Relaxed structures: In0.25Al0.4375Ga0.3125N/Al0.1875Ga0.8125N on GaN(10−10)

Each layer is strained to the substrate's lattice, and an alloy is one quasirandom cell.

A superlattice of the two layers (Al20Ga36In8N64), relaxed in r2SCAN:
128
Lattice="10.362 0 0 0 6.364 0 0 0 22.2472" pbc="T T T"
N 5.835 1.59 0.912
N 0.545 1.744 0.92
N 0.763 4.635 0.902
N 5.812 4.766 0.916
In 9.018 4.761 0.942
Ga 3.897 1.593 0.976
Al 9.014 1.609 1.008
Al 3.894 4.756 0.981
In 1.304 0.03 1.894
Ga 6.437 0.008 1.857
Al 1.323 3.169 1.883
N 3.217 3.201 1.906
Ga 6.417 3.169 1.857
N 3.409 6.323 1.928
N 8.429 0.118 2.021
N 8.36 3.065 1.989
N 5.626 3.194 3.589
N 5.691 6.347 3.61
N 0.778 3.142 3.739
Al 3.778 3.179 3.743
Al 9.125 0.012 3.794
Ga 9.168 3.174 3.759
Al 3.849 6.356 3.766
N 0.64 0.048 3.896
N 8.54 1.572 4.609
Al 1.358 1.578 4.722
N 3.275 1.58 4.719
In 6.431 1.604 4.671
Ga 1.288 4.791 4.742
N 3.26 4.774 4.694
In 6.504 4.754 4.669
N 8.637 4.798 4.757
N 0.837 1.476 6.515
Al 3.872 1.572 6.595
In 9.083 1.578 6.628
Ga 3.889 4.776 6.586
Al 9.073 4.791 6.628
N 0.597 4.91 6.576
N 5.782 1.584 6.683
N 5.819 4.769 6.656
N 3.234 0.018 7.533
N 3.419 3.144 7.547
Al 1.35 6.359 7.514
In 1.322 3.212 7.585
Ga 6.444 3.192 7.573
N 8.378 6.226 7.624
Ga 6.425 6.346 7.568
N 8.451 3.321 7.665
N 5.705 3.185 9.324
N 5.646 6.354 9.301
Al 3.858 3.182 9.389
Al 9.129 3.208 9.449
N 0.773 6.327 9.359
Ga 9.171 6.334 9.402
Al 3.791 6.356 9.369
N 0.637 3.219 9.587
N 3.275 1.595 10.3
N 8.618 1.61 10.309
N 3.218 4.762 10.294
Ga 1.312 1.581 10.384
In 6.484 1.571 10.373
Al 1.311 4.785 10.384
In 6.486 4.786 10.386
N 8.608 4.751 10.368
Ga 3.829 1.595 12.21
Ga 9.12 1.593 12.199
N 0.747 4.787 12.216
Ga 3.816 4.768 12.201
Ga 9.136 4.772 12.22
N 0.719 1.584 12.263
N 5.774 1.589 12.361
N 5.76 4.774 12.364
N 3.176 0.001 13.12
N 8.43 0.001 13.101
Al 1.301 3.189 13.122
N 8.423 3.182 13.105
Al 1.294 6.362 13.132
N 3.192 3.181 13.17
Ga 6.452 3.184 13.21
Ga 6.462 6.362 13.206
Ga 9.066 0 14.948
N 0.66 3.187 14.907
Ga 9.068 3.183 14.947
N 0.664 6.362 14.916
Al 3.858 3.183 14.958
N 5.762 3.183 15.016
Ga 3.867 6.363 14.953
N 5.821 6.363 15.019
Ga 1.293 1.594 15.858
N 3.25 1.625 15.852
Ga 6.451 1.598 15.902
N 8.417 1.594 15.851
N 3.25 4.74 15.855
Ga 1.291 4.773 15.867
Ga 6.452 4.766 15.907
N 8.419 4.772 15.866
N 0.687 1.587 17.726
Ga 3.843 1.589 17.719
N 5.799 1.591 17.721
Ga 9.078 1.59 17.677
N 0.682 4.781 17.734
Ga 3.846 4.775 17.721
N 5.805 4.774 17.731
Ga 9.07 4.777 17.705
Al 1.282 0.003 18.614
Ga 6.449 0.005 18.626
N 8.41 0.018 18.592
Al 1.273 3.182 18.589
N 3.167 3.183 18.626
Ga 6.458 3.178 18.614
N 8.416 3.167 18.586
N 3.184 6.363 18.672
N 0.661 0.002 20.411
N 5.744 0.017 20.434
Ga 9.062 0.022 20.423
N 0.658 3.188 20.364
N 5.802 3.164 20.432
Ga 9.058 3.164 20.418
Al 3.845 0.004 20.462
Ga 3.851 3.174 20.459
N 8.343 4.778 21.199
Ga 1.26 1.619 21.35
Ga 6.462 1.584 21.341
Ga 1.334 4.756 21.318
Ga 6.402 4.778 21.314
N 3.224 1.553 21.376
N 8.431 1.59 21.43
N 3.297 4.808 21.404
